Relaxed point defects in Zn4InAsSe4 (R3m)

Each is one defect in a periodic cell, named by the atoms that it adds and removes. Nearby atoms may have rearranged, and its site needn't be the most stable one. Unless it was free, the lattice is the bulk crystal's, which may come from another functional.

Cu in place of one Zn atom (As7CuIn7Se28Zn27, charge -1), relaxed in r2SCAN+rVV10:
70
Lattice="-8.1321 -7.0426 0 2.033 -10.5639 0 0 -2.3475 16.5325" pbc="T T T"
Zn -4.065 -14.089 0.004
Zn -6.099 -10.568 0.006
Zn -4.064 -7.044 0.001
Zn 0.004 -7.047 0.01
As -6.094 -17.595 2.422
As -4.082 -14.074 2.433
As -6.098 -10.581 2.434
As -2.038 -10.563 2.425
As -4.066 -7.039 2.431
As 0.018 -7.034 2.437
As -2.027 -3.527 2.422
In -6.093 -15.264 3.445
In -4.056 -11.735 3.443
In 0.006 -11.739 3.376
In -6.098 -8.23 3.387
In -2.016 -8.212 3.385
In -4.073 -4.684 3.385
In -0.001 -4.693 3.44
Se -6.105 -15.227 6.077
Se -4.105 -11.748 6.075
Se -0.003 -11.741 6.052
Se -6.094 -8.226 6.06
Se -2.022 -8.204 6.055
Se -4.082 -4.692 6.061
Se 0.029 -4.71 6.074
Zn -4.106 -16.431 6.826
Cu -6.1 -12.921 6.822
Zn -2.066 -12.888 6.821
Zn -4.04 -9.423 6.821
Zn 0.035 -9.386 6.822
Zn -2.007 -5.836 6.822
Zn -0.001 -2.385 6.822
Se -6.101 -12.911 9.225
Se -4.065 -16.426 9.272
Se -2.042 -12.916 9.27
Se -4.074 -9.392 9.269
Se -0.002 -9.387 9.27
Se -2.024 -5.871 9.27
Se 0.003 -2.349 9.27
Zn -6.096 -17.607 10.042
Zn -4.109 -14.063 10.049
Zn -6.096 -10.618 10.045
Zn -2.032 -10.566 10.039
Zn -4.057 -7.044 10.038
Zn 0.049 -7.025 10.046
Zn -2.032 -3.525 10.044
Se -6.101 -17.604 12.484
Se -4.067 -14.087 12.495
Se -0.002 -14.086 12.486
Se -6.101 -10.559 12.491
Se -2.036 -10.566 12.482
Se -4.065 -7.044 12.482
Se -0.007 -7.045 12.491
Zn -6.1 -15.261 13.283
Zn -2.031 -15.265 13.281
Zn -4.065 -11.74 13.28
Zn 0.004 -11.737 13.276
Zn -6.096 -8.214 13.28
Zn -2.03 -8.223 13.281
Zn 0.005 -4.699 13.281
Se -6.103 -15.261 15.712
Se -2.034 -15.259 15.713
Se -4.07 -11.737 15.712
Se -0.003 -11.735 15.708
Se -6.099 -8.214 15.711
Se -2.033 -8.22 15.712
Se -0.001 -4.692 15.714
Zn -2.03 -12.911 16.53
Zn -8.129 -9.388 16.529
Zn -2.03 -5.873 16.528
